Relaxed crystal structures

BaSrMgWO6 (F-43m), relaxed in PBEsol:
{"group": "F-43m", "cell": {"a": 7.984}, "sites": [["Ba", "4a", 0, 0, 0], ["Sr", "4b", 0.5, 0.5, 0.5], ["Mg", "4c", 0.25, 0.25, 0.25], ["W", "4d", 0.75, 0.75, 0.75], ["O", "24g", 0.5093, 0.25, 0.25]]}
